Relaxed structures: amorphous SiO2/HfO2 with an oxide layer of 50% Al and 50% Li

Each slab has the added oxide between SiO2 below and HfO2 above. Learned potentials melted, quenched and relaxed it. DFT then relaxed only its middle, for up to 12 steps.

A slab (Al4Hf24Li4O104Si24), relaxed in r2SCAN:
160
Lattice="10.5 0 0 0 10.5 0 0 0 28" pbc="T T F"
O 0.8 4.905 5.301
O 2.121 7.28 5.285
O 0.813 2.128 5.646
O 3.674 9.359 5.59
O 4.831 1.484 5.694
O 10.127 7.461 5.656
O 3.021 3.514 5.762
Si 0.868 6.426 5.868
O 6.137 9.443 5.925
Si 1.425 3.586 6.049
O 0.05 10.174 6.059
Si 4.831 10.38 6.168
Si 3.241 7.932 6.257
O 5.405 4.219 6.435
O 4.287 6.705 6.441
Si 4.372 2.923 6.45
Si 9.913 8.779 6.609
O 6.742 6.724 6.677
Si 0.687 0.964 6.796
O 8.355 8.876 6.839
Si 6.857 8.357 6.921
Si 5.452 5.758 7.048
O 2.126 0.716 7.539
O 1.055 6.288 7.487
O 1.073 3.748 7.625
Li 8.438 2.242 7.762
O 2.691 8.242 7.774
O 4.603 10.493 7.761
O 10.264 1.556 8.02
O 4.023 2.496 7.993
O 0.096 8.623 8.072
Si 3.498 0.993 8.391
Si 1.317 7.613 8.377
O 6.269 8.581 8.407
O 7.459 1.103 8.516
O 5.309 5.519 8.655
Si 0.381 2.865 8.779
O 9.594 3.541 9.5
O 1.379 2.317 9.879
O 3.437 0.826 9.993
Si 7.363 0.856 10.047
O 1.27 7.327 9.981
Si 6.273 8.747 9.988
Si 5.394 5.913 10.2
O 7.525 9.706 10.433
O 6.276 7.228 10.508
O 5.914 1.315 10.629
O 4.921 9.358 10.593
O 3.879 5.933 10.71
Si 4.641 0.402 11.012
O 8.45 1.688 10.981
Si 9.213 3.1 11.064
O 6.187 4.835 11.081
Si 1.528 2.533 11.496
O 2.474 3.821 11.552
Si 1.079 7.46 11.635
O 8.532 4.347 11.759
Si 3.09 5.244 11.942
O 0.038 3.001 11.981
O 1.421 8.931 12.132
Si 7.257 5.147 12.247
O 10.126 6.925 12.163
O 1.883 1.261 12.34
Li 8.324 9.185 12.348
O 2.038 6.362 12.375
O 4.449 0.491 12.606
O 7.705 6.631 12.697
Al 1.076 10.391 13.034
O 9.797 0 13.079
O 7.01 10.443 13.056
O 4.04 4.859 13.166
Si 9.165 6.772 13.514
O 6.571 4.52 13.59
Al 8.389 0.861 13.712
Si 5.588 0.263 13.778
O 8.237 2.549 13.936
Li 9.652 3.728 14.102
Si 5.153 5.049 14.275
O 9.239 8.168 14.26
O 9.228 5.529 14.549
O 5.831 1.54 14.754
O 5.022 9.66 14.817
O 1.181 10.215 14.822
Al 6.833 3.019 14.926
O 4.995 6.449 15.001
Al 9.971 9.585 14.969
Li 3.915 8.092 15.146
O 8.566 0.143 15.302
O 5.305 3.991 15.493
O 7.69 3.596 16.411
O 10.494 6.685 16.713
O 3.258 9.316 16.701
O 0.008 4.14 16.767
O 3.126 4.229 16.836
Hf 8.808 5.446 16.804
O 3.163 6.73 16.759
O 10.263 9.327 16.758
Hf 5.117 10.407 16.752
O 10.325 1.293 16.898
O 6.885 9.202 16.919
Hf 1.623 0.198 17
O 3.616 1.32 17.041
Hf 4.857 5.551 16.951
O 6.854 6.146 16.962
Hf 8.471 0.218 17.308
Hf 1.553 5.521 17.272
O 6.536 1.254 17.418
Hf 10.38 2.775 18.275
Hf 3.264 2.879 18.265
Hf 7.082 2.986 18.275
Hf 6.878 7.826 18.322
Hf 10.35 8.037 18.313
Hf 3.305 8.116 18.332
O 8.688 6.882 18.403
O 1.632 1.693 18.476
O 5.179 3.943 18.539
O 5.01 6.899 18.514
O 8.639 1.728 18.691
O 8.668 4.282 18.695
O 1.58 6.924 18.734
O 1.58 9.498 18.693
O 4.976 9.504 18.698
O 1.59 4.186 18.829
O 8.658 9.389 18.831
O 3.367 3.055 20.417
O 6.864 3.057 20.419
O 10.366 3.052 20.421
O 3.366 8.304 20.433
O 6.865 8.305 20.433
O 10.365 8.301 20.431
O 3.367 0.33 20.62
O 6.869 0.33 20.622
O 10.367 0.324 20.625
O 3.366 5.582 20.618
O 6.871 5.582 20.622
O 10.368 5.58 20.618
Hf 1.617 4.467 20.903
Hf 5.117 4.47 20.903
Hf 8.619 4.467 20.906
Hf 1.618 9.715 20.916
Hf 5.117 9.717 20.916
Hf 8.616 9.715 20.918
Hf 3.368 1.806 22.002
Hf 6.867 1.805 22.003
Hf 10.368 1.801 22.005
Hf 3.367 7.048 22.012
Hf 10.369 7.048 22.012
Hf 6.869 7.051 22.014
O 1.618 0.657 22.435
O 5.118 0.659 22.433
O 8.617 0.656 22.438
O 1.62 3.096 22.373
O 5.114 3.098 22.374
O 8.613 3.094 22.375
O 1.617 5.902 22.434
O 5.117 5.903 22.432
O 8.623 5.901 22.436
O 1.617 8.343 22.388
O 5.116 8.343 22.388
O 8.612 8.342 22.39

A slab (Al4Hf24Li4O104Si24), relaxed in r2SCAN:
160
Lattice="10.5 0 0 0 10.5 0 0 0 28" pbc="T T F"
O 8.537 1.519 5.249
O 7.627 9.33 5.285
O 7.318 6.586 5.351
O 8.149 4.062 5.524
O 9.685 7.836 5.481
O 0.241 3.421 5.592
O 1.026 5.926 5.755
Si 9.214 2.897 5.908
O 5.529 4.662 5.896
Si 8.112 7.9 5.915
Si 7.677 0.293 5.98
O 2.837 4.144 6.143
Si 7.079 5.138 6.085
Si 0.442 7.311 6.334
O 6.146 0.677 6.413
Si 1.261 4.443 6.393
O 1.574 8.473 6.6
Si 4.309 4.074 6.821
O 4.557 2.524 7.134
O 8.451 0.153 7.397
O 9.367 2.627 7.506
O 7.882 7.853 7.536
Si 5.653 1.527 7.732
O 7.405 5.312 7.677
O 10.353 6.924 7.784
O 3.285 7.091 7.897
O 0.984 4.418 8.012
Si 2.449 8.462 7.983
Si 8.473 1.536 8.266
O 7.002 2.208 8.336
O 4.376 4.827 8.256
O 3.362 9.729 8.331
Si 7.291 6.694 8.525
O 5.745 7.101 8.674
Si 4.351 6.326 8.832
O 5.084 0.835 9.054
O 1.454 8.491 9.247
Si 0.155 7.559 9.254
Si 3.694 0.217 9.562
Si 0.635 4.652 9.575
O 9.023 0.963 9.716
O 9.502 8.614 9.673
O 2.626 1.392 9.938
O 8.015 6.367 9.907
O 0.614 6.21 10.04
O 9.639 4.175 10.098
O 3.965 6.199 10.372
O 1.756 3.839 10.454
Si 9.048 9.952 10.452
Si 8.611 5.231 10.912
O 7.526 9.681 10.921
O 3.927 9.855 10.875
Si 2.047 2.35 11.125
Li 8.989 2.562 11.258
Li 3.26 4.846 11.359
O 7.524 4.214 11.528
O 0.617 1.816 11.653
O 9.99 10.06 11.739
Li 4.962 6.569 11.837
O 9.304 6.083 12.053
O 5.597 8.262 12.141
Si 6.853 9.343 12.347
Si 4.509 9.543 12.328
O 3.032 2.605 12.37
Si 10.469 0.756 12.741
O 5.787 0.025 12.768
O 9.099 1.579 13.134
Al 6.78 4.397 13.126
O 5.114 5.019 13.064
O 3.36 9.36 13.349
O 7.892 8.876 13.463
Hf 8.931 7.134 13.71
O 0.884 0.128 13.852
O 6.943 2.87 13.922
O 0.334 7.383 14.019
Al 2.773 2.587 14.139
O 7.486 5.678 14.099
O 3.182 6.339 14.221
Si 8.358 2.338 14.434
O 1.093 2.795 14.419
Si 4.321 5.251 14.48
Al 2.371 10.078 14.56
O 9.242 3.675 14.806
O 3.206 1.106 15.049
O 3.617 3.874 14.973
Hf 1.595 6.885 15.392
Si 0.218 3.564 15.508
Li 7.301 10.158 15.483
O 8.318 1.284 15.645
O 8.658 7.139 15.676
O 5.241 5.595 15.832
O 2.386 8.809 15.77
O 0.937 4.936 15.941
Hf 7.275 5.684 16.305
O 10.355 2.685 16.886
O 4.975 10.14 16.863
Hf 3.905 1.39 16.996
O 5.156 2.971 16.952
O 0.376 7.275 17.018
O 3.039 6.628 17.177
O 7.496 9.446 17.221
O 9.992 10.167 17.182
Al 9.154 1.264 17.275
O 7.631 4.064 17.307
Hf 3.795 4.608 17.43
Hf 8.954 8.111 17.427
O 2.587 2.857 17.494
Hf 3.557 8.663 17.559
O 2.576 0.081 17.83
O 7.553 6.797 17.874
O 7.677 1.396 18.346
Hf 6.436 3.073 18.52
Hf 6.246 10.187 18.537
Hf 0.911 3.32 18.624
Hf 0.838 10.027 18.649
Hf 1.255 6.552 18.674
O 2.334 4.854 18.841
O 5.063 4.658 18.917
O 2.158 8.385 18.935
O 5.044 1.367 18.951
O 10.328 4.949 19.026
O 4.991 8.619 18.983
O 10.484 1.427 19.051
O 10.096 8.354 19.139
O 0.969 3.14 20.722
O 6.217 3.145 20.701
O 0.968 6.645 20.725
O 6.215 6.649 20.704
O 0.969 10.147 20.723
O 6.214 10.156 20.7
O 3.688 3.147 20.905
O 8.942 3.142 20.909
O 3.685 6.649 20.901
O 8.942 6.645 20.912
O 3.685 10.148 20.903
O 8.942 10.144 20.907
Hf 4.805 1.398 21.184
Hf 10.06 1.393 21.204
Hf 4.803 4.898 21.185
Hf 10.057 4.893 21.207
Hf 4.803 8.4 21.183
Hf 10.058 8.396 21.206
Hf 2.224 3.144 22.304
Hf 7.465 3.143 22.29
Hf 2.224 6.646 22.304
Hf 7.465 6.646 22.291
Hf 2.224 10.146 22.305
Hf 7.465 10.147 22.289
O 0.929 1.397 22.681
O 3.373 1.395 22.721
O 6.173 1.402 22.661
O 8.615 1.392 22.723
O 0.927 4.895 22.681
O 3.371 4.897 22.719
O 6.172 4.9 22.658
O 8.611 4.893 22.722
O 0.928 8.397 22.681
O 3.372 8.396 22.72
O 6.173 8.405 22.654
O 8.612 8.396 22.724

A slab (Al4Hf24Li4O104Si24), relaxed in r2SCAN:
160
Lattice="10.5 0 0 0 10.5 0 0 0 28" pbc="T T F"
O 0.289 7.352 5.355
O 8.168 8.371 5.354
O 7.539 0.433 5.514
O 5.524 9.154 5.485
O 8.546 5.795 5.563
O 2.95 8.216 5.56
O 7.878 3.098 5.889
Si 9.219 7.242 5.888
Si 7.068 9.426 5.956
O 3.415 0.221 6.216
Si 4.06 9.236 6.215
O 9.895 1.526 6.283
O 10.325 4.081 6.261
Si 1.636 7.568 6.282
Si 8.265 1.59 6.391
O 1.94 2.366 6.409
Si 8.732 4.411 6.382
Si 0.412 2.685 6.825
O 2.099 6.208 7.055
Si 2.875 1.327 7.26
O 9.375 7.399 7.506
O 1.203 8.597 7.472
O 7.112 9.356 7.588
O 4.313 8.902 7.766
O 4.19 2.051 7.906
O 8.316 4.594 7.926
O 7.849 1.303 7.97
O 9.588 9.929 8.219
Si 10.303 8.498 8.269
O 1.874 0.763 8.45
O 0.317 2.795 8.454
O 5.764 4.244 8.455
O 3.12 4.274 8.48
Si 2.657 5.803 8.529
O 6.467 6.739 8.645
Si 8.041 10.284 8.555
Si 4.426 3.384 8.808
Si 7.028 5.162 8.843
Si 5.11 7.794 8.83
O 3.954 6.67 8.985
Si 0.934 1.68 9.468
O 1.523 5.981 9.666
O 10.263 7.949 9.775
O 5.423 8.708 10.122
O 7.953 10.167 10.159
O 10.334 0.836 10.28
O 4.488 2.954 10.326
O 7.444 4.756 10.387
Si 0.966 7.241 10.575
O 1.752 2.501 10.657
O 8.141 2.118 10.752
O 2.061 8.416 10.763
Li 2.126 4.458 10.859
Si 8.891 0.72 11.028
O 5.487 0.667 11.296
Si 7.663 3.498 11.456
Si 5.384 9.536 11.545
Si 5.01 2.175 11.644
O 0.377 6.623 11.926
O 1.841 0.35 12.084
Si 2.349 9.311 12.13
Si 2.081 1.936 12.2
O 6.237 3.098 12.179
Li 9.039 6.769 12.24
O 3.943 9.333 12.223
O 2.655 5.367 12.296
O 9.117 0.215 12.543
O 8.832 3.846 12.464
O 3.659 2.197 12.565
O 6.476 8.996 12.585
Al 1.712 6.785 13.205
O 1.137 2.676 13.279
O 1.589 8.55 13.288
Hf 10.23 4.248 13.854
Al 3.254 5.171 13.904
O 9.035 5.931 13.907
O 9.382 8.442 14.007
O 3.347 6.939 14.099
Si 9.246 10.075 14.06
Al 6.49 8.991 14.341
O 1.27 5.457 14.415
O 7.741 10.276 14.779
O 10.478 0.156 14.91
Si 8.804 7.171 14.898
Li 1.334 1.637 14.958
O 4.351 4.521 14.981
O 7.217 7.491 15.026
O 4.941 9.354 15.064
Al 3.852 7.975 15.374
Li 6.112 5.584 15.48
O 9.931 3.878 15.689
O 9.59 6.803 16.304
O 4.886 6.936 16.426
O 2.775 8.916 16.437
O 2.216 3.782 16.591
O 2.108 1.009 16.665
O 5.711 1.402 16.761
O 9.212 1.4 16.778
Hf 0.668 5.105 16.817
O 2.269 6.35 16.762
Hf 7.456 0.298 16.911
Hf 3.935 4.972 16.94
Hf 0.284 0.001 17.021
O 5.857 4.474 17.06
Hf 4.196 10.329 17.146
O 8.917 9.361 17.232
O 6.135 9.369 17.449
Hf 2.235 2.439 18.188
Hf 5.9 2.88 18.248
Hf 5.638 7.572 18.229
Hf 9.36 7.672 18.22
Hf 2.34 7.75 18.208
O 0.663 8.897 18.195
O 0.444 3.728 18.323
Hf 9.239 2.651 18.365
O 3.939 3.565 18.452
O 7.701 3.754 18.541
O 0.427 6.361 18.603
O 7.525 6.885 18.591
O 4.004 8.89 18.59
O 0.47 1.145 18.711
O 3.828 1.051 18.689
O 7.51 1.173 18.729
O 3.993 6.319 18.739
O 2.239 2.308 20.367
O 5.736 2.305 20.366
O 9.239 2.303 20.366
O 2.232 7.556 20.362
O 5.738 7.553 20.364
O 9.241 7.553 20.364
O 2.237 5.029 20.557
O 5.739 5.028 20.557
O 9.238 5.025 20.553
O 2.239 10.281 20.558
O 5.738 10.278 20.556
O 9.238 10.277 20.555
Hf 0.489 0.898 20.849
Hf 3.989 0.898 20.85
Hf 7.489 0.895 20.848
Hf 0.487 6.147 20.846
Hf 3.988 6.145 20.845
Hf 7.49 6.144 20.846
Hf 2.237 3.562 21.95
Hf 5.738 3.56 21.949
Hf 9.238 3.561 21.948
Hf 2.236 8.81 21.946
Hf 5.737 8.81 21.945
Hf 9.238 8.809 21.947
O 0.488 2.27 22.321
O 3.989 2.271 22.322
O 7.487 2.269 22.318
O 0.487 7.519 22.319
O 3.984 7.52 22.313
O 7.49 7.519 22.316
O 0.486 4.712 22.375
O 3.987 4.712 22.375
O 7.489 4.711 22.376
O 0.487 9.961 22.376
O 3.988 9.96 22.375
O 7.487 9.96 22.375

A slab (Al4Hf24Li4O104Si24), relaxed in r2SCAN:
160
Lattice="10.5 0 0 0 10.5 0 0 0 28" pbc="T T F"
O 8.62 4.161 5.241
O 5.714 4.137 5.433
O 0.747 5.16 5.398
O 2.702 7.331 5.526
O 5.277 7.773 5.712
O 7.341 6.293 5.85
O 3.892 2.138 5.86
Si 7.195 4.681 5.911
O 3.81 9.864 6.038
Si 10.064 4.243 6.06
O 3.202 4.806 6.149
Si 2.022 5.938 6.115
Si 4.367 3.67 6.283
Si 3.845 8.242 6.28
O 0.061 2.708 6.409
O 7.486 8.92 6.498
Si 6.628 7.547 6.566
O 9.301 0.423 6.679
Si 3.911 0.792 6.818
Si 8.727 9.537 7.33
O 7.202 4.192 7.449
O 9.757 8.275 7.412
Si 9.943 1.676 7.533
O 9.688 4.899 7.511
O 1.394 6.51 7.498
O 2.667 0.768 7.829
O 5.21 1.019 7.814
O 4.679 3.568 7.873
O 3.847 7.892 7.884
O 6.277 7.185 8.133
Si 0.535 7.675 8.218
Si 8.517 4.153 8.368
O 8.979 2.593 8.485
O 1.433 8.998 8.462
O 0.371 0.977 8.665
Si 5.148 2.332 8.801
O 8.257 10.079 8.78
Si 1.675 0.043 8.866
Si 4.896 7.31 8.991
O 4.184 5.883 9.451
O 6.467 2.887 9.568
O 8.257 5.095 9.625
O 0.056 7.239 9.712
O 4.183 1.829 9.975
O 4.982 8.082 10.391
Si 8.198 10.296 10.388
O 2.341 10.473 10.356
O 2.401 3.981 10.672
Si 3.266 5.327 10.692
O 7.227 9.121 10.874
O 7.465 1.098 10.997
O 2.178 6.512 11.042
Si 3.595 0.815 11.074
Si 7.032 2.632 11.071
Si 0.571 6.505 11.065
Si 8.665 5.038 11.187
O 10.3 5.108 11.242
O 9.619 10.264 11.181
Si 5.741 9.01 11.467
O 0.334 2.034 11.639
O 8.267 3.524 11.584
Li 0.773 9.18 11.585
O 4.763 10.296 11.608
O 4.295 5.192 11.94
Al 1.75 2.975 11.996
O 7.95 6.22 11.973
O 5.872 3.027 12.116
O 2.998 1.691 12.24
O 0.133 7.436 12.348
Si 10.174 0.815 12.407
Si 5.152 4.243 12.887
O 6.092 8.426 12.974
O 0.715 10.251 13.116
Al 7.179 6.926 13.385
O 9.107 1.232 13.551
O 6.111 5.393 13.644
O 1.714 3.451 13.671
Si 10.246 6.924 13.889
Li 3.013 2.073 14.049
O 10.348 5.371 14.119
O 4.454 3.555 14.159
O 8.714 7.357 14.306
O 5.705 0.987 14.46
O 3.666 6.745 14.818
O 0.853 7.677 14.832
Al 0.78 4.157 14.922
Hf 6.171 9.687 14.936
Al 5.198 6.02 15.07
Hf 1.139 9.768 15.054
O 2.648 0.539 15.185
O 6.42 7.319 15.176
Hf 9.049 1.577 15.535
Hf 5.631 2.656 15.575
O 10.418 2.981 15.913
O 7.718 10.236 15.917
O 7.529 2.856 16.045
O 10.24 0.03 16.08
Hf 2.438 6.936 16.241
O 5.349 4.781 16.307
O 1.706 4.969 16.337
Hf 7.995 6.867 16.542
O 4.951 9.514 16.471
O 2.123 8.899 16.666
O 8.704 5.153 16.84
O 4.651 1.901 17.021
Hf 3.334 0.432 17.058
O 9.192 8.143 17.219
O 8.88 1.542 17.743
O 3.866 6.932 17.702
O 1.969 1.748 17.753
O 6.429 6.922 17.91
Hf 8.775 9.972 17.902
Hf 8.56 3.527 18.006
Hf 1.666 3.656 17.989
Hf 5.157 5.28 18.215
Hf 5.2 8.567 18.288
Li 1.55 8.869 18.581
O 10.395 4.119 18.708
O 6.826 4.273 18.726
O 3.362 4.438 18.688
O 6.877 9.623 18.682
O 3.528 9.724 18.728
O 0.004 9.921 18.822
Li 0.824 1.043 18.979
O 1.631 3.055 20.387
O 5.129 3.061 20.385
O 8.638 3.055 20.387
O 1.634 8.304 20.395
O 5.133 8.309 20.393
O 8.642 8.304 20.396
O 1.63 0.332 20.59
O 5.131 0.334 20.584
O 8.634 0.331 20.589
O 1.632 5.583 20.588
O 5.134 5.587 20.58
O 8.634 5.584 20.585
Hf 3.383 4.472 20.869
Hf 6.883 4.473 20.868
Hf 10.383 4.47 20.873
Hf 3.38 9.721 20.877
Hf 6.881 9.722 20.877
Hf 10.383 9.719 20.881
Hf 1.631 1.81 21.975
Hf 5.13 1.81 21.969
Hf 8.632 1.808 21.973
Hf 1.634 7.056 21.979
Hf 5.135 7.057 21.975
Hf 8.636 7.054 21.978
O 3.38 3.105 22.343
O 6.88 3.104 22.339
O 10.381 3.103 22.349
O 6.885 8.352 22.349
O 3.382 0.664 22.399
O 6.88 0.664 22.397
O 10.38 0.662 22.403
O 3.387 5.91 22.397
O 6.884 5.91 22.396
O 10.383 5.909 22.401
O 3.382 8.353 22.351
O 10.386 8.351 22.358

A slab (Al4Hf24Li4O104Si24), relaxed in r2SCAN:
160
Lattice="10.5 0 0 0 10.5 0 0 0 28" pbc="T T F"
O 6.755 5.609 5.338
O 3.919 6.022 5.328
O 9.316 6.219 5.345
O 10.026 8.776 5.344
O 8.464 3.611 5.512
O 1.366 6.71 5.51
O 8.96 0.891 5.727
Si 8.218 5.173 5.911
Si 10.4 7.28 5.912
O 2.693 2.35 6.025
Si 5.292 5.45 6.011
O 5.055 3.831 6.079
O 0.951 0.298 6.192
Si 9.948 10.167 6.194
Si 8.991 2.382 6.431
Si 2.692 6.386 6.362
O 4.995 1.237 6.719
Si 4.161 2.634 6.696
O 0.071 2.704 6.704
Si 1.38 1.749 6.79
O 3.12 7.67 7.256
O 5.299 9.043 7.33
O 5.401 6.365 7.378
O 2.547 5.173 7.455
O 8.339 5.241 7.53
O 10.437 7.407 7.543
O 9.418 9.768 7.693
Si 5.199 0.071 7.845
O 8.08 2.36 7.785
Si 4.609 7.704 7.913
O 3.86 3.095 8.219
O 1.715 1.569 8.354
Li 0.567 4.653 8.461
Si 9.597 8.398 8.543
O 6.625 0.3 8.553
O 3.906 0.121 8.823
Si 3.162 4.442 8.783
O 8.208 7.57 8.812
Si 8.342 5.941 8.971
Si 7.369 1.662 9.072
Si 2.55 0.712 9.419
O 4.151 5.424 9.525
O 4.969 7.651 9.512
O 1.846 4.049 9.553
O 6.245 2.652 9.692
O 9.662 5.345 9.723
O 6.951 5.684 9.78
O 1.845 9.828 9.821
O 10.261 8.431 9.989
O 8.477 1.391 10.242
Si 5.426 6.032 10.396
O 2.777 1.618 10.742
Si 0.962 9.022 10.874
Li 4.788 8.742 11.066
Si 5.998 3.191 11.231
Li 1.622 3.282 11.16
Si 10 4.954 11.305
O 9.975 3.315 11.373
O 5.375 4.631 11.397
Si 8.741 2.237 11.636
O 1.765 7.823 11.628
O 1.06 5.265 11.66
O 5.368 7.006 11.821
O 7.456 3.163 11.905
O 0.371 10.095 11.93
O 5.052 2.109 11.991
Si 3.651 1.351 12.114
O 9.067 5.804 12.264
O 3.921 10.259 12.295
Si 1.752 6.439 12.562
O 9.033 1.331 12.903
O 3.244 5.991 12.928
O 2.676 1.912 13.279
Si 4.686 6.685 13.296
O 9.492 8.504 13.445
Si 0.1 9.619 13.466
Al 9.585 6.792 13.595
O 0.824 6.635 13.847
Al 3.475 9.542 13.848
O 4.356 8.12 13.976
O 1.704 9.607 13.969
O 5.468 5.959 14.513
Al 9.172 1.824 14.592
O 10.261 0.147 14.72
Hf 1.719 1.105 14.838
O 8.171 3.222 14.759
O 0.308 2.592 14.97
O 8.866 6.243 15.067
O 3.633 0.092 15.283
Al 7.96 4.754 15.398
O 8.982 1.287 16.46
Hf 5.24 6.53 16.513
O 6.048 1.082 16.64
O 6.645 4.926 16.59
O 6.325 8.368 16.558
O 1.031 4.758 16.733
O 0.951 8.353 16.669
O 9.002 8.36 16.699
O 1.259 1.134 16.814
Hf 4.958 9.906 16.829
O 9.109 4.701 16.85
Hf 10.105 6.586 16.86
Hf 10.258 3.043 16.966
O 3.817 7.984 17.008
Hf 10.059 10.03 17.017
Li 5.022 3.417 17.192
O 3.875 5.316 17.21
O 3.347 2.873 17.885
Hf 7.351 1.33 18.087
O 3.398 10.186 18.116
Hf 2.336 4.671 18.185
Hf 7.537 8.3 18.199
Hf 2.233 8.383 18.153
O 8.658 2.91 18.344
Hf 7.63 4.708 18.382
O 8.741 6.562 18.359
O 8.554 10.137 18.372
Hf 2.391 1.328 18.491
O 1.256 6.561 18.588
O 6.177 6.565 18.567
O 6.066 9.953 18.644
O 0.915 2.989 18.67
O 6.202 3.097 18.67
O 0.858 10.002 18.666
O 4.361 1.285 20.264
O 9.611 1.29 20.261
O 4.364 4.785 20.264
O 9.614 4.791 20.263
O 4.366 8.291 20.267
O 9.618 8.283 20.265
O 1.635 1.284 20.457
O 6.885 1.286 20.461
O 1.639 4.785 20.459
O 6.889 4.787 20.458
O 1.644 8.284 20.458
O 6.891 8.284 20.46
Hf 0.521 3.035 20.745
Hf 5.771 3.036 20.748
Hf 0.523 6.536 20.748
Hf 5.775 6.535 20.748
Hf 0.524 10.033 20.744
Hf 5.772 10.034 20.749
Hf 3.107 1.284 21.846
Hf 8.356 1.286 21.846
Hf 3.107 4.783 21.848
Hf 8.358 4.786 21.847
Hf 3.11 8.284 21.849
Hf 8.361 8.284 21.848
O 4.398 3.035 22.216
O 9.649 3.038 22.214
O 4.401 6.533 22.217
O 9.652 6.535 22.22
O 4.401 10.036 22.222
O 9.65 10.037 22.212
O 1.958 3.033 22.274
O 7.208 3.037 22.275
O 1.96 6.535 22.278
O 7.211 6.535 22.277
O 1.959 10.033 22.273
O 7.21 10.034 22.275

A slab (Al4Hf24Li4O104Si24), relaxed in r2SCAN:
160
Lattice="10.5 0 0 0 10.5 0 0 0 28" pbc="T T F"
O 10.09 9.16 5.304
O 9.346 1.275 5.388
O 10.116 6.56 5.374
O 9.196 4.045 5.52
O 2.081 8.043 5.614
Si 0.441 7.893 5.886
O 7.469 5.895 6.054
Si 9.2 10.285 6.08
Si 9.087 5.543 6.165
O 4.703 9.292 6.204
O 7.614 9.796 6.177
Si 9.341 2.633 6.309
O 5.853 1.203 6.37
O 4.55 5.86 6.361
Si 3.198 8.731 6.686
Si 6.062 10.117 6.716
O 5.995 3.833 6.831
Si 6.083 5.442 6.828
O 0.166 2.857 7.211
Si 6.465 2.39 7.314
O 8.076 2.392 7.289
O 2.293 9.936 7.28
O 0.282 7.858 7.527
O 10.027 10.475 7.485
O 1.754 5.787 7.629
Si 3.392 6.002 7.562
O 3.534 2.337 7.698
O 9.614 5.577 7.742
O 3.493 7.612 7.839
Si 1.002 10.329 8.18
O 6.267 6.156 8.271
Si 0.398 6.431 8.338
O 6.15 9.936 8.332
O 3.85 4.76 8.532
O 1.461 1.271 8.761
O 6.029 2.026 8.831
Si 0.568 2.601 8.753
Si 3.213 3.276 8.871
Li 8.373 9.314 8.881
O 1.593 3.673 9.339
Si 6.242 0.596 9.504
O 9.665 2.446 9.545
O 8.118 7.692 9.586
O 1.085 9.447 9.581
Si 6.923 6.65 9.659
O 0.351 6.714 9.893
O 7.831 0.479 10.051
O 3.611 2.647 10.4
Si 8.643 1.834 10.626
O 5.809 7.397 10.585
O 3.5 8.516 10.615
O 5.146 0.432 10.67
O 7.417 5.409 10.658
Si 2.123 9.319 10.827
O 7.381 2.798 10.924
Si 3.904 1.33 11.244
O 2.541 0.333 11.374
Li 8.271 7.764 11.438
Si 0.566 6.866 11.471
Si 7.027 4.191 11.644
Si 4.633 7.833 11.572
Li 0.996 2.046 11.727
O 9.583 1.686 11.916
O 1.417 5.559 11.859
O 1.315 8.306 11.869
O 5.458 4.29 12.051
O 4.047 6.517 12.332
O 9.684 6.955 12.334
O 5.129 8.793 12.747
O 4.222 1.828 12.751
O 7.99 4.057 13.013
Si 4.537 5.178 13.091
O 0.653 3.319 13.16
Si 1.47 4.723 13.264
Al 9.39 2.618 13.463
O 3.092 4.526 13.574
O 8.445 1.215 14.133
Al 9.773 6.756 14.103
Li 1.84 7.76 14.098
Si 4.703 1.835 14.285
O 5.599 5.392 14.311
O 0.747 5.786 14.284
Al 4.986 9.029 14.458
O 5.2 0.3 14.56
O 6.12 2.588 14.696
O 8.161 6.382 14.775
Hf 7.255 4.388 14.942
O 10.357 8.236 14.858
O 3.463 8.301 15.046
O 9.28 3.412 15.087
O 6.689 8.862 15.134
Hf 7.168 0.519 15.32
O 3.498 2.229 15.266
Al 7.384 7.497 15.974
O 8.707 10.282 16.53
Hf 10.243 8.917 16.666
O 1.522 10.029 16.691
O 4.738 4.282 16.783
O 1.463 4.685 16.757
O 8.199 4.662 16.815
Hf 3.028 3.26 16.874
Hf 10.071 3.609 16.91
O 4.763 9.608 16.903
Hf 3.044 8.629 16.97
O 6.616 1.287 17.207
O 1.119 2.242 17.189
O 6.406 6.686 17.227
O 8.739 7.588 17.209
O 1.08 7.615 17.499
O 3.458 6.932 17.97
O 9.172 2.359 18.127
O 3.457 1.76 18.156
Hf 4.97 5.569 18.19
Hf 5.054 0.424 18.264
Hf 8.341 0.633 18.335
Hf 1.57 0.688 18.338
Hf 1.603 5.901 18.327
Hf 8.194 5.913 18.312
O 10.127 5.043 18.642
O 10.209 10.11 18.729
O 3.124 4.544 18.841
O 3.103 9.824 18.841
O 6.67 4.751 18.949
O 6.72 9.949 18.951
O 1.414 0.631 20.485
O 4.925 0.626 20.49
O 8.425 0.63 20.487
O 1.409 5.879 20.483
O 4.925 5.875 20.485
O 8.413 5.881 20.486
O 4.917 3.349 20.674
O 1.414 3.355 20.676
O 8.415 3.354 20.678
O 1.42 8.605 20.672
O 4.922 8.602 20.677
O 8.421 8.604 20.683
Hf 3.166 4.469 20.964
Hf 6.666 4.472 20.968
Hf 10.164 4.473 20.967
Hf 3.171 9.721 20.969
Hf 6.673 9.721 20.972
Hf 10.17 9.725 20.969
Hf 1.415 1.888 22.068
Hf 4.918 1.888 22.069
Hf 8.417 1.888 22.069
Hf 1.417 7.139 22.063
Hf 4.919 7.135 22.066
Hf 8.419 7.136 22.07
O 3.167 0.596 22.436
O 6.674 0.597 22.441
O 10.17 0.597 22.443
O 3.167 5.846 22.428
O 6.668 5.846 22.442
O 10.164 5.847 22.438
O 3.166 3.037 22.494
O 6.663 3.039 22.498
O 10.165 3.039 22.496
O 3.167 8.286 22.494
O 6.668 8.287 22.5
O 10.173 8.288 22.496
